Relaxed point defects in Cu2ZnSnSeTe3 (P1)

Each is one defect in a periodic cell, named by the atoms that it adds and removes. Nearby atoms may have rearranged, and its site needn't be the most stable one. Unless it was free, the lattice is the bulk crystal's, which may come from another functional.

One Te vacancy (Cu12Se6Sn6Te17Zn6, charge -2), loosely relaxed in r2SCAN+rVV10:
47
Lattice="-8.9786 3.0216 5.9689 -8.989 3.0039 -5.9756 0.0244 -11.9778 -0.0175" pbc="T T T"
Cu -8.984 2.999 -5.908
Cu -8.711 -3.08 -5.743
Te -10.43 1.454 -4.48
Se -7.686 -7.636 -4.431
Te -10.399 -4.359 -4.395
Se -7.516 -1.562 -4.385
Zn -6.163 -8.886 -3.07
Cu -8.928 -6.084 -3.099
Zn -12.213 -2.879 -3.06
Cu -8.872 -0.016 -3.075
Zn -12.022 2.995 -3.098
Zn -5.86 -2.876 -2.948
Te -10.613 -7.311 -1.609
Te -4.551 -7.348 -1.557
Te -7.375 -4.64 -1.642
Te -10.537 -1.355 -1.646
Te -13.422 1.325 -1.611
Te -13.564 -4.431 -1.473
Te -7.414 1.372 -1.497
Te -4.477 -1.399 -1.328
Sn -2.619 -3.422 -0.376
Sn -3.034 -9.064 0.038
Sn -9.01 -8.93 0.018
Cu -12.04 -5.888 -0.036
Sn -9.035 -3.053 -0.042
Cu -11.812 0.146 -0.035
Sn -15.012 2.946 0.017
Cu -5.878 -5.841 0.078
Cu -5.905 0.133 0.147
Sn -15.108 -2.67 0.326
Se -10.546 -4.643 1.408
Se -4.484 -4.441 1.413
Se -10.619 1.554 1.532
Te -13.385 -7.373 1.579
Te -7.296 -7.365 1.591
Te -7.484 -1.336 1.557
Se -4.593 1.482 1.634
Te -12.848 -1.176 1.882
Cu -11.99 -3.352 2.69
Cu -5.899 -3.014 2.713
Zn -9.032 -5.875 2.932
Zn -9.246 0.061 2.89
Cu -5.91 -9.014 3.006
Cu -11.999 2.94 2.987
Te -7.636 -4.156 4.218
Te -10.384 -7.61 4.38
Te -7.643 1.568 4.393

One Zn vacancy (Cu12Se6Sn6Te18Zn5, charge -2), loosely relaxed in r2SCAN+rVV10:
47
Lattice="-8.9786 3.0216 5.9689 -8.989 3.0039 -5.9756 0.0244 -11.9778 -0.0175" pbc="T T T"
Cu -8.885 -8.914 -5.926
Cu -8.843 -2.83 -5.869
Se -7.545 -7.533 -4.473
Te -10.311 -4.409 -4.396
Se -7.508 -1.558 -4.366
Te -10.367 1.587 -4.377
Zn -6.05 -8.906 -3.055
Zn -12.039 -2.879 -3.069
Cu -8.907 -0.098 -3.096
Cu -8.794 -6.022 -3.013
Zn -12.078 3.076 -3.012
Te -7.295 -4.463 -1.7
Te -4.663 -1.543 -1.697
Te -10.502 -7.321 -1.588
Te -4.556 -7.318 -1.566
Te -13.378 -4.617 -1.605
Te -7.402 1.328 -1.568
Te -10.564 -1.34 -1.521
Te -13.426 1.367 -1.53
Sn -3.038 -9.012 0.031
Cu -11.879 -5.89 0.049
Cu -5.984 -5.837 0
Sn -9.01 -3.143 -0.04
Sn -3.068 -2.972 -0.022
Cu -5.836 -0.004 -0.002
Sn -9.032 2.936 0.022
Sn -14.918 -2.977 0.066
Sn -15.121 2.945 0.052
Cu -11.967 0.021 0.15
Te -13.35 -7.403 1.535
Te -7.364 -7.373 1.543
Se -4.568 -4.521 1.504
Te -7.378 -1.448 1.526
Se -4.598 1.418 1.521
Se -10.602 1.475 1.534
Se -10.595 -4.519 1.561
Te -13.511 -1.297 1.738
Cu -11.925 -2.958 2.844
Cu -5.886 -9.039 2.861
Zn -9.072 -5.895 2.939
Cu -5.91 -3.064 2.908
Zn -9.074 0.061 2.89
Cu -11.979 2.899 2.976
Te -10.422 -7.624 4.401
Te -7.537 -4.353 4.426
Te -10.389 -1.621 4.419
Te -7.568 1.659 4.363

One Sn vacancy (Cu12Se6Sn5Te18Zn6, charge -3, atomic moments summing to 0.8 μB), relaxed in r2SCAN+rVV10:
47
Lattice="-8.9786 3.0216 5.9689 -8.989 3.0039 -5.9756 0.0244 -11.9778 -0.0175" pbc="T T T"
Cu -8.837 -8.817 -5.848
Se -7.524 -7.427 -4.487
Te -10.347 -4.395 -4.397
Se -7.544 -1.57 -4.445
Te -10.346 1.585 -4.412
Zn -5.895 -3.035 -3.187
Zn -6.2 -8.826 -3.112
Cu -8.928 -6.145 -3.079
Cu -8.879 -0.078 -3.065
Zn -12.06 3.094 -3.052
Zn -12.157 -3.059 -2.965
Te -4.543 -7.334 -1.62
Te -7.407 -4.64 -1.625
Te -10.557 -1.36 -1.598
Te -4.561 -1.381 -1.573
Te -13.375 1.353 -1.559
Te -10.653 -7.255 -1.536
Te -7.406 1.353 -1.54
Te -13.635 -4.393 -1.382
Sn -3.026 -9.015 0.005
Cu -5.915 -5.912 0.042
Cu -12.022 -5.763 0.024
Sn -3.028 -3.089 0.024
Sn -9.017 -3.047 -0.006
Cu -17.78 0.018 0.004
Sn -15.016 2.972 0.021
Sn -9.054 3.014 0.016
Cu -11.922 0.012 0.137
Cu -5.903 0.058 0.079
Te -13.489 -1.593 1.341
Se -10.562 -4.523 1.521
Se -4.589 -4.542 1.541
Se -10.581 1.452 1.517
Se -4.6 1.464 1.545
Te -13.372 -7.356 1.586
Te -7.337 -7.404 1.6
Te -7.357 -1.416 1.596
Cu -11.911 -2.948 2.808
Cu -11.892 2.958 2.908
Cu -5.787 -8.968 2.975
Zn -8.951 -5.735 3.004
Cu -5.947 -3.094 2.958
Zn -9.062 0.11 2.951
Te -10.354 -7.582 4.375
Te -10.349 -1.684 4.4
Te -7.54 1.689 4.422
Te -7.34 -4.489 4.544

One interstitial Se atom (Cu12Se7Sn6Te18Zn6, charge -2), loosely relaxed in r2SCAN+rVV10:
49
Lattice="-8.9786 3.0216 5.9689 -8.989 3.0039 -5.9756 0.0244 -11.9778 -0.0175" pbc="T T T"
Cu -8.934 -8.919 -5.965
Cu -8.869 -3.102 -5.816
Se -7.581 -7.602 -4.501
Se -7.578 -1.567 -4.499
Te -10.444 1.604 -4.449
Te -10.386 -4.486 -4.321
Zn -5.998 -8.918 -3.164
Cu -8.93 -0.065 -3.178
Zn -12.173 3.217 -3.166
Cu -8.798 -6.101 -3.115
Zn -6.005 -2.851 -3.098
Zn -12.088 -2.882 -3.018
Te -7.417 1.425 -1.775
Te -10.564 -7.297 -1.739
Te -4.533 -7.285 -1.718
Te -7.367 -4.583 -1.68
Te -13.512 1.412 -1.735
Te -13.486 -4.562 -1.597
Te -10.539 -1.277 -1.613
Te -4.801 -1.287 -1.381
Sn -3.052 -8.974 -0.074
Cu -11.891 -5.846 -0.112
Cu -5.801 -5.801 -0.076
Sn -9.035 -3.023 -0.051
Sn -3.059 -3.028 -0.093
Cu -11.666 0.494 -0.109
Sn -15.01 2.98 0.007
Sn -15.02 -2.959 0.093
Cu -6.203 0.197 0.129
Se -10.675 2.729 0.071
Sn -8.292 2.048 0.899
Te -7.355 -7.249 1.334
Se -10.597 -4.526 1.426
Te -13.226 -1.227 1.44
Se -4.693 1.574 1.426
Te -13.272 -7.371 1.485
Se -4.519 -4.534 1.484
Te -7.412 -1.509 1.644
Se -11.12 0.901 2.245
Cu -6 -8.9 2.8
Zn -9.066 -5.945 2.778
Cu -11.856 -2.974 2.787
Cu -5.934 -3.202 2.871
Zn -9.089 -0.075 3.106
Cu -12.108 2.953 3.086
Te -10.407 -7.608 4.336
Te -7.599 -4.412 4.364
Te -7.554 1.651 4.396
Te -10.384 -1.834 4.556

One interstitial Se atom (Cu12Se7Sn6Te18Zn6, charge -1, atomic moments summing to 0.8 μB), relaxed in r2SCAN+rVV10:
49
Lattice="-8.9786 3.0216 5.9689 -8.989 3.0039 -5.9756 0.0244 -11.9778 -0.0175" pbc="T T T"
Cu -8.924 -8.91 -5.962
Cu -8.856 -3.087 -5.813
Se -7.569 -7.591 -4.5
Se -7.573 -1.576 -4.474
Te -10.418 1.601 -4.439
Te -10.381 -4.479 -4.324
Zn -5.989 -8.903 -3.158
Cu -8.93 -0.079 -3.157
Zn -12.167 3.206 -3.191
Cu -8.81 -6.104 -3.122
Zn -6.001 -2.879 -3.087
Zn -12.092 -2.88 -3.021
Te -10.587 -7.291 -1.755
Te -7.419 1.428 -1.774
Te -4.53 -7.278 -1.715
Te -7.375 -4.612 -1.659
Te -13.506 1.427 -1.721
Te -13.494 -4.575 -1.622
Te -10.553 -1.274 -1.597
Te -4.774 -1.291 -1.395
Sn -3.045 -8.971 -0.079
Cu -11.904 -5.838 -0.112
Cu -5.787 -5.807 -0.06
Sn -9.038 -3.033 -0.061
Sn -3.046 -3.026 -0.065
Cu -11.708 0.532 -0.086
Sn -15.032 2.99 0.024
Sn -15.018 -2.971 0.059
Cu -6.207 0.181 0.116
Se -10.667 2.748 0.063
Sn -8.275 2.073 0.874
Te -7.337 -7.253 1.347
Se -10.586 -4.526 1.418
Te -13.241 -1.257 1.435
Se -4.688 1.558 1.403
Te -13.277 -7.358 1.478
Se -4.523 -4.518 1.494
Te -7.426 -1.509 1.631
Se -11.127 0.909 2.239
Cu -6.002 -8.943 2.791
Zn -9.061 -5.941 2.786
Cu -11.848 -2.987 2.786
Cu -5.933 -3.176 2.884
Zn -9.106 -0.092 3.109
Cu -12.094 2.967 3.072
Te -10.398 -7.606 4.335
Te -7.598 -4.403 4.366
Te -7.572 1.642 4.386
Te -10.404 -1.834 4.57

One interstitial Te atom (Cu12Se6Sn6Te19Zn6, charge -2), loosely relaxed in r2SCAN+rVV10:
49
Lattice="-8.9786 3.0216 5.9689 -8.989 3.0039 -5.9756 0.0244 -11.9778 -0.0175" pbc="T T T"
Se -7.597 -1.558 -4.545
Te -10.272 1.718 -4.483
Te -10.429 -4.257 -4.433
Se -8.121 -8.204 -3.546
Zn -6.063 -2.964 -3.196
Cu -8.845 -0.033 -3.169
Zn -12.127 -2.808 -3.09
Zn -12.016 3.187 -3.091
Cu -9.095 -5.97 -2.99
Zn -6.005 -9.11 -2.823
Te -13.474 -4.507 -1.756
Te -10.534 -1.262 -1.691
Te -7.44 -4.589 -1.636
Te -4.612 -1.413 -1.601
Te -13.343 1.459 -1.649
Te -4.559 -7.308 -1.537
Te -10.785 -7.183 -1.437
Te -7.387 1.113 -1.393
Sn -9.033 3.021 -0.168
Cu -11.749 0.264 -0.055
Sn -3.042 -8.985 0.042
Cu -5.974 -5.866 0.022
Cu -17.696 -5.532 0.016
Sn -9.045 -2.947 -0.043
Sn -15.018 3.013 -0.02
Cu -12.174 -5.744 0.1
Sn -3.068 -2.978 0.099
Cu -5.86 -0.112 0.185
Te -16.681 -3.163 0.384
Sn -14.088 -3.939 1.004
Se -10.645 -4.407 1.433
Te -13.283 -1.21 1.352
Te -7.436 -7.357 1.495
Se -4.662 -4.521 1.49
Se -10.466 1.536 1.485
Se -4.612 1.452 1.502
Te -13.318 -7.474 1.654
Te -7.411 -1.43 1.676
Cu -5.961 -9.031 2.789
Zn -9.135 -5.771 2.83
Cu -11.976 -2.899 2.835
Cu -5.827 -3.008 2.898
Cu -11.894 2.804 2.903
Zn -9.097 0.172 2.984
Te -7.574 -4.25 4.234
Te -10.496 -7.549 4.279
Te -10.48 -1.534 4.392
Te -7.566 1.765 4.415
Cu -8.929 -2.849 5.895

One interstitial Te atom (Cu12Se6Sn6Te19Zn6, charge -1, atomic moments summing to 0.7 μB), loosely relaxed in r2SCAN+rVV10:
49
Lattice="-8.9786 3.0216 5.9689 -8.989 3.0039 -5.9756 0.0244 -11.9778 -0.0175" pbc="T T T"
Se -7.601 -1.547 -4.525
Te -10.334 1.65 -4.478
Te -10.426 -4.246 -4.417
Se -8.129 -8.22 -3.625
Zn -6.057 -2.94 -3.162
Cu -8.998 -5.978 -3.066
Zn -12.131 -2.792 -3.08
Cu -8.863 -0.043 -3.146
Zn -12.009 3.175 -3.062
Zn -6.001 -9.102 -2.85
Te -13.468 -4.501 -1.738
Te -10.545 -1.263 -1.667
Te -7.415 -4.585 -1.621
Te -4.617 -1.372 -1.594
Te -13.362 1.45 -1.628
Te -4.557 -7.326 -1.534
Te -10.692 -7.185 -1.468
Te -7.405 1.152 -1.404
Sn -9.025 3.019 -0.096
Cu -5.962 -5.876 0.038
Cu -17.79 -5.581 0.013
Sn -9.047 -2.954 -0.045
Sn -3.083 -2.998 0.028
Cu -11.765 0.255 -0.036
Sn -15.037 2.987 -0.02
Sn -3.044 -8.982 0.071
Cu -12.125 -5.757 0.06
Cu -5.864 -0.055 0.182
Te -16.704 -3.189 0.351
Sn -14.071 -3.929 1.002
Se -10.639 -4.414 1.434
Te -13.302 -1.2 1.373
Te -7.409 -7.362 1.536
Se -4.644 -4.495 1.48
Se -10.492 1.544 1.498
Se -4.6 1.453 1.535
Te -13.333 -7.465 1.595
Te -7.415 -1.415 1.646
Cu -5.943 -9.042 2.833
Zn -9.124 -5.762 2.832
Cu -11.99 -2.917 2.824
Cu -5.836 -2.989 2.873
Cu -11.901 2.853 2.905
Zn -9.107 0.159 2.964
Te -7.571 -4.231 4.231
Te -10.489 -7.538 4.292
Te -10.479 -1.556 4.372
Te -7.573 1.736 4.422
Cu -8.928 -2.841 5.91

One interstitial Sn atom (Cu12Se6Sn7Te18Zn6, charge +2), relaxed in r2SCAN+rVV10:
49
Lattice="-8.9786 3.0216 5.9689 -8.989 3.0039 -5.9756 0.0244 -11.9778 -0.0175" pbc="T T T"
Cu -8.938 -8.927 -5.943
Cu -8.891 -2.917 -5.866
Se -7.592 -7.547 -4.51
Se -7.576 -1.514 -4.453
Te -10.391 -4.358 -4.378
Te -10.372 1.572 -4.389
Zn -5.963 -9.026 -3.171
Zn -5.946 -2.78 -3.16
Cu -8.943 -5.964 -3.096
Cu -8.882 -0.046 -3.078
Zn -12.096 3.063 -3.082
Zn -12.083 -2.867 -3.008
Te -4.378 -7.349 -1.615
Te -13.393 -4.611 -1.571
Te -7.409 -4.367 -1.57
Te -10.553 -1.286 -1.591
Te -13.406 1.377 -1.582
Te -10.628 -7.365 -1.525
Te -4.586 -1.318 -1.488
Te -7.436 1.302 -1.506
Sn -7.418 -7.329 -1.443
Cu -5.817 -5.816 0.037
Sn -15.041 -3.007 -0.029
Sn -3.055 -3.04 0.039
Cu -11.956 0.065 0.031
Sn -15.056 2.968 -0.035
Sn -2.998 -9.082 0.082
Cu -11.922 -5.871 0.067
Sn -9.129 -2.928 0.104
Cu -5.957 0.077 0.135
Sn -9.246 2.76 0.189
Te -13.292 -7.475 1.52
Se -10.593 -4.533 1.523
Te -7.416 -7.428 1.648
Se -4.587 -4.506 1.572
Te -13.37 -1.429 1.552
Te -7.399 -1.39 1.639
Se -4.619 1.455 1.559
Se -10.746 1.311 1.677
Cu -11.792 -2.95 2.844
Cu -5.877 -9.038 2.917
Cu -5.92 -3.024 2.911
Zn -9.083 -5.815 2.965
Zn -9.089 0.074 3.017
Cu -11.92 2.935 2.988
Te -10.378 -7.59 4.381
Te -7.552 -4.281 4.411
Te -7.573 1.688 4.399
Te -10.389 -1.634 4.474

Se in place of one Cu atom (Cu11Se7Sn6Te18Zn6, charge +1), relaxed in r2SCAN+rVV10:
48
Lattice="-8.9786 3.0216 5.9689 -8.989 3.0039 -5.9756 0.0244 -11.9778 -0.0175" pbc="T T T"
Cu -8.864 -8.876 -5.92
Cu -8.939 -2.856 -5.925
Se -7.588 -1.507 -4.479
Se -7.574 -7.501 -4.445
Te -10.31 -4.353 -4.358
Te -10.315 1.583 -4.396
Zn -6.156 -8.98 -3.099
Cu -8.868 -6.033 -3.062
Cu -8.91 -0.094 -3.059
Zn -12.041 3.041 -3.088
Zn -12.051 -2.892 -3.018
Zn -6.163 -2.739 -2.908
Te -10.486 -7.405 -1.651
Te -13.36 -4.631 -1.582
Te -7.411 -4.567 -1.572
Te -10.545 -1.331 -1.529
Te -4.533 -1.296 -1.496
Te -7.422 1.294 -1.542
Te -13.38 1.388 -1.532
Te -4.804 -7.386 -1.433
Cu -11.894 -6.045 -0.075
Sn -2.934 -8.99 0.042
Sn -15.006 -3.029 -0.004
Sn -2.995 -3.03 0.039
Sn -9.011 2.942 0.023
Sn -15.015 3.016 0.023
Cu -5.912 -5.708 0.147
Sn -8.985 -2.978 0.067
Cu -5.916 0.103 0.141
Cu -11.815 0.188 0.081
Se -10.299 -4.868 1.282
Te -7.24 -7.433 1.518
Te -13.479 -1.163 1.505
Se -4.533 1.473 1.523
Te -13.323 -7.373 1.578
Se -4.533 -4.458 1.605
Se -10.521 1.504 1.592
Te -7.347 -1.372 1.661
Se -12.524 -3.53 2.322
Cu -5.835 -9.071 2.891
Cu -11.902 2.956 2.914
Zn -8.908 -5.973 2.968
Cu -5.912 -3.026 2.974
Zn -9.093 0.071 3.04
Te -10.365 -7.612 4.385
Te -7.558 -4.316 4.425
Te -10.488 -1.643 4.402
Te -7.535 1.69 4.399

Se in place of one Zn atom (Cu12Se7Sn6Te18Zn5, charge +1, atomic moments summing to 0.7 μB), relaxed in r2SCAN+rVV10:
48
Lattice="-8.9786 3.0216 5.9689 -8.989 3.0039 -5.9756 0.0244 -11.9778 -0.0175" pbc="T T T"
Cu -8.953 -2.856 -5.96
Cu -8.862 -8.839 -5.92
Se -7.82 -1.276 -4.586
Se -7.539 -7.522 -4.428
Te -10.302 -4.4 -4.393
Te -10.366 1.698 -4.376
Se -6.455 -3.47 -3.551
Cu -8.948 -6.136 -3.05
Zn -6.044 -8.91 -3.03
Zn -12.009 -2.918 -3.039
Cu -8.987 0.081 -3.002
Zn -12.131 3.085 -3.022
Te -10.599 -7.347 -1.552
Te -13.366 -4.651 -1.608
Te -4.608 -1.397 -1.602
Te -4.509 -7.375 -1.531
Te -10.536 -1.335 -1.539
Te -13.422 1.38 -1.504
Te -7.389 1.355 -1.52
Te -7.422 -4.888 -1.444
Sn -15.003 -3.054 -0.039
Sn -8.939 -2.996 0.026
Sn -3.037 -2.929 0.036
Sn -9.026 2.979 0.023
Sn -15.065 3.064 0.002
Sn -2.987 -9.054 0.055
Cu -11.908 -5.885 0.09
Cu -5.863 0.023 0.075
Cu -11.859 0.132 0.093
Cu -5.756 -5.914 0.166
Se -10.514 -4.524 1.48
Te -13.17 -1.562 1.52
Se -4.596 1.455 1.53
Te -13.332 -7.383 1.594
Te -7.341 -7.364 1.57
Se -4.508 -4.481 1.585
Te -7.331 -1.378 1.641
Se -10.556 1.516 1.551
Cu -5.877 -9.031 2.854
Zn -9.048 -5.88 2.934
Cu -5.889 -3.054 2.941
Zn -9.079 0.133 2.943
Cu -11.795 -3.161 2.96
Cu -11.928 2.924 2.954
Te -10.384 -7.613 4.382
Te -7.556 -4.302 4.415
Te -10.445 -1.561 4.388
Te -7.563 1.737 4.363

Te in place of one Cu atom (Cu11Se6Sn6Te19Zn6, charge +3), loosely relaxed in r2SCAN+rVV10:
48
Lattice="-8.9786 3.0216 5.9689 -8.989 3.0039 -5.9756 0.0244 -11.9778 -0.0175" pbc="T T T"
Cu -8.902 -2.938 -5.878
Se -7.567 -1.612 -4.422
Te -10.314 -4.38 -4.334
Te -10.482 1.341 -4.19
Se -7.26 -7.289 -4.118
Cu -8.882 -5.993 -2.986
Zn -12.092 -2.9 -3.05
Zn -6.003 -2.923 -3.05
Cu -8.819 -0.174 -3.004
Zn -12.093 3.126 -2.973
Zn -5.948 -8.998 -2.904
Te -10.526 -7.319 -1.567
Te -4.521 -7.281 -1.572
Te -13.379 -4.645 -1.58
Te -10.619 -1.287 -1.593
Te -13.458 1.368 -1.591
Te -7.386 -4.553 -1.547
Te -4.566 -1.343 -1.524
Te -7.399 1.301 -1.519
Cu -5.922 -5.896 0.044
Sn -3.119 -3.142 -0.009
Sn -14.909 -2.969 -0.005
Sn -9.049 -2.964 -0.031
Sn -9.037 2.948 0.005
Sn -3.083 -8.915 0.127
Cu -11.862 -5.87 0.05
Cu -5.926 0.041 0.13
Cu -11.925 0.156 0.054
Sn -15.012 2.917 0.101
Te -13.337 -7.359 1.522
Te -7.328 -7.434 1.527
Se -4.635 -4.568 1.544
Se -10.548 -4.478 1.472
Se -4.583 1.421 1.541
Se -10.599 1.484 1.507
Te -7.361 -1.461 1.598
Te -13.275 -1.379 1.577
Zn -8.936 -5.787 2.757
Zn -9.207 -0.031 2.803
Cu -12.007 2.868 2.83
Cu -5.855 -9.044 2.859
Cu -5.923 -3.12 2.935
Cu -11.843 -3.044 2.877
Te -10.663 -7.357 4.078
Te -7.498 1.478 4.205
Te -7.559 -4.356 4.438
Te -10.382 -1.67 4.433
Te -8.918 -8.695 5.885

Te in place of one Cu atom (Cu11Se6Sn6Te19Zn6, charge +1), loosely relaxed in r2SCAN+rVV10:
48
Lattice="-8.9786 3.0216 5.9689 -8.989 3.0039 -5.9756 0.0244 -11.9778 -0.0175" pbc="T T T"
Cu -8.983 -2.857 -5.95
Cu -8.852 -8.887 -5.908
Se -7.649 -1.473 -4.506
Se -7.592 -7.508 -4.425
Te -10.316 1.579 -4.398
Te -10.307 -4.344 -4.339
Zn -6.181 -8.98 -3.072
Zn -12.051 3.035 -3.114
Cu -8.874 -6.038 -3.032
Zn -12.051 -2.887 -3.01
Cu -8.95 -0.098 -3.03
Zn -6.217 -2.672 -2.933
Te -10.539 -7.396 -1.66
Te -13.395 -4.615 -1.602
Te -7.368 -4.559 -1.608
Te -13.38 1.404 -1.562
Te -10.559 -1.343 -1.484
Te -4.564 -1.269 -1.497
Te -7.46 1.303 -1.526
Te -4.761 -7.415 -1.415
Cu -11.959 -6.025 -0.065
Sn -15.024 3.006 0.012
Sn -9.026 2.982 0.017
Sn -2.91 -9.01 0.073
Cu -5.888 -5.706 0.129
Sn -14.96 -3.01 0.08
Sn -8.936 -3 0.057
Sn -3.033 -2.996 0.051
Cu -5.95 0.115 0.146
Cu -11.813 0.25 0.066
Se -10.104 -5.057 1.174
Te -7.196 -7.45 1.504
Te -13.497 -1.019 1.511
Se -4.531 1.456 1.513
Te -13.358 -7.381 1.592
Se -4.537 -4.459 1.612
Se -10.513 1.535 1.591
Te -7.348 -1.375 1.679
Te -12.368 -3.609 2.165
Cu -5.827 -9.098 2.884
Cu -11.915 2.956 2.914
Zn -8.836 -6.042 3.044
Cu -5.923 -3.044 2.992
Zn -9.108 0.074 3.038
Te -10.37 -7.639 4.401
Te -10.537 -1.61 4.408
Te -7.541 1.686 4.394
Te -7.548 -4.329 4.461

Te in place of one Zn atom (Cu12Se6Sn6Te19Zn5, charge +1, atomic moments summing to 0.7 μB), relaxed in r2SCAN+rVV10:
48
Lattice="-8.9786 3.0216 5.9689 -8.989 3.0039 -5.9756 0.0244 -11.9778 -0.0175" pbc="T T T"
Cu -8.86 -8.818 -5.918
Cu -8.914 -2.908 -5.942
Se -7.914 -1.099 -4.713
Se -7.538 -7.512 -4.415
Te -10.307 -4.421 -4.373
Te -10.394 1.721 -4.394
Te -6.541 -3.3 -3.603
Zn -6.042 -8.9 -3.03
Cu -8.936 -6.136 -3.016
Zn -12.009 -2.927 -3.034
Cu -9.006 0.143 -2.992
Zn -12.15 3.079 -3.024
Te -10.605 -7.371 -1.554
Te -13.353 -4.668 -1.616
Te -4.604 -1.439 -1.592
Te -10.503 -1.343 -1.572
Te -4.514 -7.375 -1.516
Te -13.415 1.368 -1.494
Te -7.379 1.369 -1.52
Te -7.45 -4.9 -1.346
Sn -15.02 3.135 -0.051
Sn -14.988 -3.084 -0.047
Sn -3.025 -2.976 0.048
Sn -9.03 2.971 0.032
Sn -2.989 -9.062 0.06
Cu -11.902 -5.9 0.085
Sn -8.97 -2.995 0.062
Cu -5.873 0.011 0.058
Cu -11.817 0.119 0.068
Cu -5.734 -5.936 0.205
Se -10.53 -4.537 1.49
Te -13.112 -1.59 1.485
Se -4.607 1.441 1.517
Te -13.315 -7.378 1.613
Te -7.348 -7.372 1.58
Se -4.501 -4.487 1.609
Te -7.326 -1.389 1.64
Se -10.55 1.495 1.557
Cu -5.867 -9.034 2.839
Zn -9.063 -5.891 2.936
Cu -5.885 -3.048 2.946
Cu -11.793 -3.177 2.981
Zn -9.068 0.116 2.951
Cu -11.936 2.891 2.957
Te -7.575 1.769 4.342
Te -10.401 -7.616 4.377
Te -7.535 -4.332 4.403
Te -10.425 -1.589 4.394

Cu in place of one Se atom (Cu13Se5Sn6Te18Zn6, charge -1), relaxed in r2SCAN+rVV10:
48
Lattice="-8.9786 3.0216 5.9689 -8.989 3.0039 -5.9756 0.0244 -11.9778 -0.0175" pbc="T T T"
Cu -8.961 -2.858 -5.962
Se -7.544 -1.539 -4.487
Te -10.442 -4.341 -4.407
Cu -8.042 -7.915 -4.24
Te -9.788 2.053 -4.222
Zn -5.936 -2.877 -3.113
Cu -8.768 -0.032 -3.06
Zn -11.901 3.15 -3.093
Zn -6.125 -8.989 -3.038
Cu -9.023 -5.879 -3.011
Zn -12.26 -2.899 -2.962
Te -4.561 -7.356 -1.682
Te -10.54 -1.302 -1.698
Te -13.324 1.386 -1.689
Te -7.342 -4.585 -1.644
Te -10.512 -7.249 -1.501
Te -4.462 -1.431 -1.52
Te -13.513 -4.569 -1.398
Te -7.302 1.263 -1.419
Sn -9.022 -2.992 -0.08
Sn -3.036 -9.018 -0.036
Cu -5.955 -6 -0.04
Cu -11.912 0.058 -0.011
Sn -14.979 2.946 -0.043
Sn -9.024 2.918 0.049
Cu -11.901 -5.839 0.103
Cu -5.804 -0.048 0.148
Sn -15.437 -3.302 0.373
Sn -2.954 -2.931 0.448
Te -13.449 -1.482 1.418
Se -4.741 -4.697 1.517
Se -10.539 -4.42 1.493
Se -10.622 1.413 1.492
Se -4.512 1.45 1.534
Te -13.343 -7.385 1.557
Te -7.344 -7.406 1.558
Te -7.358 -1.49 1.597
Cu -5.754 -8.98 2.864
Zn -8.954 -5.71 2.862
Cu -11.911 -2.936 2.855
Zn -9.132 0.006 2.914
Cu -11.892 2.905 2.9
Cu -5.892 -3.143 2.95
Te -10.377 -7.483 4.223
Te -7.451 1.599 4.229
Te -7.511 -4.351 4.53
Te -10.514 -1.524 4.467
Cu -8.91 -8.936 5.586

Cu in place of one Se atom (Cu13Se5Sn6Te18Zn6, charge -3), relaxed in r2SCAN+rVV10:
48
Lattice="-8.9786 3.0216 5.9689 -8.989 3.0039 -5.9756 0.0244 -11.9778 -0.0175" pbc="T T T"
Cu -8.953 -2.864 -5.958
Se -7.519 -1.542 -4.512
Te -10.444 -4.33 -4.43
Te -9.73 2.175 -4.279
Cu -7.995 -7.752 -3.962
Zn -5.958 -3.033 -3.195
Cu -8.786 0.019 -3.166
Zn -12.257 -2.833 -3.064
Zn -11.891 3.101 -3.116
Zn -6.13 -9 -2.936
Cu -9.289 -5.933 -2.887
Te -7.379 -4.809 -1.826
Te -10.572 -1.238 -1.807
Te -4.53 -7.37 -1.686
Te -13.261 1.317 -1.694
Te -4.545 -1.512 -1.566
Te -13.418 -4.557 -1.496
Te -10.691 -7.306 -1.363
Te -7.329 1.21 -1.392
Cu -17.541 -5.524 -0.225
Sn -8.907 -2.963 -0.154
Sn -3 -9.033 -0.059
Cu -5.968 -6.022 -0.089
Sn -14.936 2.939 -0.086
Cu -11.859 0.006 0.023
Sn -9.047 2.895 0.054
Cu -11.944 -5.744 0.207
Sn -15.53 -3.511 0.214
Cu -5.791 -0.097 0.16
Sn -2.974 -2.88 0.456
Te -13.467 -1.586 1.297
Te -7.341 -7.419 1.539
Se -4.805 -4.657 1.459
Se -10.502 -4.375 1.506
Se -10.62 1.389 1.539
Se -4.493 1.42 1.508
Te -13.384 -7.37 1.604
Te -7.343 -1.401 1.714
Cu -5.73 -9.011 2.842
Zn -8.999 -5.738 2.845
Cu -11.91 -2.905 2.847
Cu -11.943 2.881 2.92
Cu -5.912 -3.138 2.971
Zn -9.097 0.081 3.014
Te -10.34 -7.554 4.239
Te -7.442 1.712 4.329
Te -7.532 -4.376 4.506
Te -10.524 -1.502 4.491
